Relaxed structures: AlN

In AlN, one Al atom in 16 was replaced by Mo or Au. All runs used one cell of 32 atoms, in which the atoms and the lattice relaxed.

AlN (F-43m), relaxed in MS-B86bl (VASP):
{"group": "F-43m", "cell": {"a": 4.395}, "sites": [["Al", "4a", 0, 0, 0], ["N", "4c", 0.25, 0.25, 0.25]]}

Mo substituting for Al in AlN (F-43m), 1 in 16, spin-polarized, relaxed in r2SCAN (our DFT code):
{"group": "I-43m", "cell": {"a": 8.799}, "sites": [["Al", "6b", 0, 0, 0.5], ["Al", "24g", 0.0012, 0.2524, 0.7476], ["Mo", "2a", 0, 0, 0], ["N", "8c", 0.1342, 0.1342, 0.1342], ["N", "24g", 0.1239, 0.1239, 0.6248]]}

Mo substituting for Al in AlN (F-43m), 1 in 16, spin-polarized, relaxed in PBEsol (our DFT code):
{"group": "I-43m", "cell": {"a": 8.806}, "sites": [["Al", "6b", 0, 0, 0.5], ["Al", "24g", 0.0016, 0.2524, 0.7476], ["Mo", "2a", 0, 0, 0], ["N", "8c", 0.1325, 0.1325, 0.1325], ["N", "24g", 0.1241, 0.1241, 0.6247]]}

Mo substituting for Al in AlN (F-43m), 1 in 16, spin-polarized, relaxed in r2SCAN+rVV10 (our DFT code):
{"group": "I-43m", "cell": {"a": 8.788}, "sites": [["Al", "6b", 0, 0, 0.5], ["Al", "24g", 0.0012, 0.2524, 0.7476], ["Mo", "2a", 0, 0, 0], ["N", "8c", 0.1342, 0.1342, 0.1342], ["N", "24g", 0.1239, 0.1239, 0.6248]]}

Mo substituting for Al in AlN (F-43m), 1 in 16, spin-polarized, relaxed in MS-B86bl (VASP):
{"group": "I-43m", "cell": {"a": 8.846}, "sites": [["Al", "6b", 0, 0, 0.5], ["Al", "24g", 0.0015, 0.2523, 0.7477], ["Mo", "2a", 0, 0, 0], ["N", "8c", 0.1337, 0.1337, 0.1337], ["N", "24g", 0.124, 0.124, 0.6246]]}

Au substituting for Al in AlN (F-43m), 1 in 16, spin-polarized, relaxed in r2SCAN (our DFT code):
{"group": "I-43m", "cell": {"a": 8.815}, "sites": [["Al", "6b", 0, 0, 0.5], ["Al", "24g", 0.0017, 0.2526, 0.7474], ["Au", "2a", 0, 0, 0], ["N", "8c", 0.142, 0.142, 0.142], ["N", "24g", 0.1235, 0.1235, 0.6248]]}

Au substituting for Al in AlN (F-43m), 1 in 16, spin-polarized, relaxed in PBEsol (our DFT code):
{"group": "I-43m", "cell": {"a": 8.823}, "sites": [["Al", "6b", 0, 0, 0.5], ["Al", "24g", 0.002, 0.2524, 0.7476], ["Au", "2a", 0, 0, 0], ["N", "8c", 0.141, 0.141, 0.141], ["N", "24g", 0.1237, 0.1237, 0.6246]]}

Au substituting for Al in AlN (F-43m), 1 in 16, spin-polarized, relaxed in r2SCAN+rVV10 (our DFT code):
{"group": "I-43m", "cell": {"a": 8.803}, "sites": [["Al", "6b", 0, 0, 0.5], ["Al", "24g", 0.0018, 0.2526, 0.7474], ["Au", "2a", 0, 0, 0], ["N", "8c", 0.1419, 0.1419, 0.1419], ["N", "24g", 0.1236, 0.1236, 0.6248]]}

Au substituting for Al in AlN (F-43m), 1 in 16, spin-polarized, relaxed in MS-B86bl (VASP):
{"group": "I-43m", "cell": {"a": 8.861}, "sites": [["Al", "6b", 0, 0, 0.5], ["Al", "24g", 0.0022, 0.2524, 0.7476], ["Au", "2a", 0, 0, 0], ["N", "8c", 0.1421, 0.1421, 0.1421], ["N", "24g", 0.1237, 0.1237, 0.6246]]}
